Relaxed crystal structures

Ga2AlSb3 (Imm2), relaxed in r2SCAN:
{"group": "Imm2", "cell": {"a": 4.347, "b": 13.045, "c": 6.148}, "sites": [["Al", "2a", 0, 0, 0], ["Ga", "4d", 0, 0.333, 0.0008], ["Sb", "4d", 0, 0.1673, 0.2516], ["Sb", "2b", 0, 0.5, 0.2485]]}

Ga2GeSi3P2 (R3m), relaxed in r2SCAN:
{"group": "R3m", "cell": {"a": 3.866, "c": 37.963}, "sites": [["Ga", "3a", 0, 0, 0], ["Ge", "3a", 0, 0, 0.0646], ["Si", "3a", 0, 0, 0.7527], ["P", "3a", 0, 0, 0.8124], ["Ga", "3a", 0, 0, 0.501], ["Si", "3a", 0, 0, 0.5647], ["Si", "3a", 0, 0, 0.2517], ["P", "3a", 0, 0, 0.3116]]}

GaGeSiAs (R3m), relaxed in r2SCAN:
{"group": "R3m", "cell": {"a": 3.957, "c": 19.462}, "sites": [["Ga", "3a", 0, 0, 0], ["Ge", "3a", 0, 0, 0.1262], ["Si", "3a", 0, 0, 0.4996], ["As", "3a", 0, 0, 0.6216]]}

GaGeSiAs (R3m), relaxed in r2SCAN:
{"group": "R3m", "cell": {"a": 3.962, "c": 38.888}, "sites": [["Ga", "3a", 0, 0, 0], ["Ge", "3a", 0, 0, 0.0632], ["Si", "3a", 0, 0, 0.7501], ["Ge", "3a", 0, 0, 0.812], ["Si", "3a", 0, 0, 0.4987], ["As", "3a", 0, 0, 0.5598], ["Ga", "3a", 0, 0, 0.2486], ["As", "3a", 0, 0, 0.3109]]}
